Relaxed structures: P6/mmm VB2(10-11) on Pmmn Cu3Sn(001)

4 cells of VB2(10-11) on 2 of Cu3Sn(001), with [2-1-1-3] along [100]; the film is strained by +1.0% and −2.3% in the plane and +0.4% along its normal. The learned potential PET-MAD placed the film on the substrate, for up to three pairs of terminations. DFT then relaxed up to 6 Å on each side of the interface, with the rest of the substrate held and the rest of the film rigid, and the same atoms of each slab alone.

The interface (48 B, 36 Cu, 12 Sn and 24 V atoms), relaxed in r2SCAN+rVV10:
120
Lattice="4.282 0 0 0 10.9189 0 0 0 38.4" pbc="T T F"
Sn 2.14 0.001 6.728
Sn 2.14 5.46 6.728
Cu 2.141 2.728 7.131
Cu 2.141 8.188 7.131
Cu 0.002 1.388 7.651
Cu 0 4.071 7.654
Cu 0.002 6.847 7.651
Cu 0 9.53 7.654
Cu 2.141 1.312 9.175
Cu 2.141 4.147 9.175
Cu 2.141 6.771 9.175
Cu 2.141 9.606 9.175
Cu 4.281 0.001 9.796
Cu 4.281 5.46 9.796
Sn 0.002 2.73 10.03
Sn 0.002 8.189 10.03
Sn 2.141 0 11.534
Sn 2.141 5.459 11.534
Cu 2.141 2.73 11.719
Cu 2.141 8.189 11.719
Cu 0 1.378 12.412
Cu 0 4.081 12.412
Cu 0 6.838 12.412
Cu 0 9.541 12.412
Cu 2.141 1.351 13.897
Cu 2.141 4.108 13.897
Cu 2.141 6.811 13.897
Cu 2.141 9.568 13.897
Cu 0.009 5.486 14.593
Cu 4.264 10.905 14.553
Sn 4.279 2.753 14.751
Sn 0.008 8.184 14.856
Sn 2.17 5.674 16.318
Sn 2.095 10.783 16.264
Cu 2.136 2.759 16.391
Cu 4.261 1.279 16.982
Cu 0.057 4.269 17.058
Cu 4.213 9.595 17.112
Cu 0.018 6.818 17.349
Cu 2.053 8.377 17.651
Cu 2.196 1.328 18.499
Cu 2.252 4.107 18.519
Sn 0.138 2.726 19.142
Cu 2.106 6.454 19.231
Cu 4.265 0.176 19.334
Sn 4.141 8.316 19.387
Cu 4.254 5.285 19.664
Cu 2.098 10.155 19.826
B 3.305 0.648 21.198
B 1.227 6.133 21.23
B 0.115 3.383 21.345
B 2.285 8.821 21.391
V 1.142 1.436 21.667
V 2.243 4.2 21.67
V 3.316 6.928 21.719
V 0.1 9.641 21.733
B 3.279 2.213 21.834
B 0.119 4.977 21.839
B 1.188 7.678 21.898
B 2.259 10.413 21.922
B 2.272 2.6 23.217
B 3.356 5.33 23.226
B 0.148 8.056 23.266
B 1.205 10.797 23.252
V 3.349 0.655 23.581
V 0.142 3.382 23.576
V 1.221 6.105 23.578
V 2.291 8.845 23.619
B 1.208 1.442 23.901
B 2.285 4.162 23.89
B 3.359 6.89 23.915
B 0.149 9.624 23.926
B 0.152 1.825 25.211
B 1.229 4.551 25.209
B 2.301 7.277 25.222
B 3.368 10.015 25.223
V 2.3 2.603 25.55
V 3.371 5.326 25.551
V 0.162 8.061 25.562
V 1.229 10.796 25.561
B 3.375 0.657 25.874
B 0.164 3.387 25.874
B 1.234 6.116 25.874
B 2.305 8.846 25.874
B 2.314 1.039 27.181
B 3.385 3.769 27.181
B 0.173 6.499 27.181
B 1.244 9.228 27.181
V 0.176 1.82 27.512
V 1.246 4.55 27.512
V 2.317 7.279 27.512
V 3.387 10.009 27.512
B 2.325 2.6 27.835
B 3.396 5.33 27.835
B 0.184 8.06 27.835
B 1.255 10.789 27.835
B 0.201 0.25 29.145
B 1.271 2.979 29.145
B 2.342 5.709 29.145
B 3.412 8.439 29.145
V 2.344 1.032 29.44
V 3.414 3.762 29.44
V 0.203 6.492 29.44
V 1.274 9.221 29.44
B 0.197 1.816 29.812
B 1.268 4.546 29.812
B 2.338 7.276 29.812
B 3.409 10.005 29.812
V 0.291 0.216 31.314
B 3.487 2.174 31.303
V 1.361 2.946 31.314
B 0.276 4.904 31.303
V 2.432 5.675 31.314
B 1.346 7.633 31.303
V 3.502 8.405 31.314
B 2.417 10.363 31.303
B 2.348 1.037 31.75
B 3.418 3.767 31.75
B 0.207 6.497 31.75
B 1.277 9.226 31.75

The strained slab of P6/mmm VB2(10-11) alone (48 B and 24 V atoms), relaxed in r2SCAN+rVV10:
72
Lattice="4.282 0 0 0 10.9189 0 0 0 24" pbc="T T F"
B 3.341 0.672 6.784
B 0.129 3.401 6.784
B 1.2 6.131 6.784
B 2.27 8.861 6.784
V 1.125 1.49 7.205
B 3.272 2.265 7.186
V 2.196 4.22 7.205
B 0.06 4.995 7.186
V 3.266 6.949 7.205
B 1.131 7.725 7.186
V 0.055 9.679 7.205
B 2.201 10.455 7.186
B 2.292 2.617 8.696
B 3.362 5.347 8.696
B 0.151 8.076 8.696
B 1.221 10.806 8.696
V 3.35 0.674 9.066
V 0.139 3.403 9.066
V 1.21 6.133 9.066
V 2.28 8.863 9.066
B 1.214 1.455 9.378
B 2.285 4.184 9.378
B 3.355 6.914 9.378
B 0.144 9.644 9.378
B 0.156 1.839 10.682
B 1.226 4.569 10.682
B 2.296 7.298 10.682
B 3.367 10.028 10.682
V 2.298 2.62 11.023
V 3.368 5.349 11.023
V 0.157 8.079 11.023
V 1.227 10.809 11.023
B 3.375 0.673 11.341
B 0.164 3.403 11.341
B 1.234 6.132 11.341
B 2.305 8.862 11.341
B 2.314 1.055 12.648
B 3.384 3.785 12.648
B 0.173 6.515 12.648
B 1.243 9.245 12.648
V 0.175 1.836 12.979
V 1.246 4.566 12.979
V 2.316 7.295 12.979
V 3.387 10.025 12.979
B 2.325 2.616 13.302
B 3.396 5.346 13.302
B 0.184 8.076 13.302
B 1.254 10.806 13.302
B 0.2 0.266 14.611
B 1.271 2.995 14.611
B 2.341 5.725 14.611
B 3.412 8.455 14.611
V 2.344 1.048 14.907
V 3.414 3.778 14.907
V 0.203 6.508 14.907
V 1.273 9.237 14.907
B 0.197 1.832 15.279
B 1.267 4.562 15.279
B 2.338 7.292 15.279
B 3.408 10.021 15.279
V 0.291 0.232 16.781
B 3.487 2.19 16.77
V 1.361 2.962 16.781
B 0.276 4.92 16.77
V 2.432 5.691 16.781
B 1.346 7.65 16.77
V 3.502 8.421 16.781
B 2.416 10.379 16.77
B 2.348 1.053 17.217
B 3.418 3.783 17.217
B 0.207 6.513 17.217
B 1.277 9.242 17.217
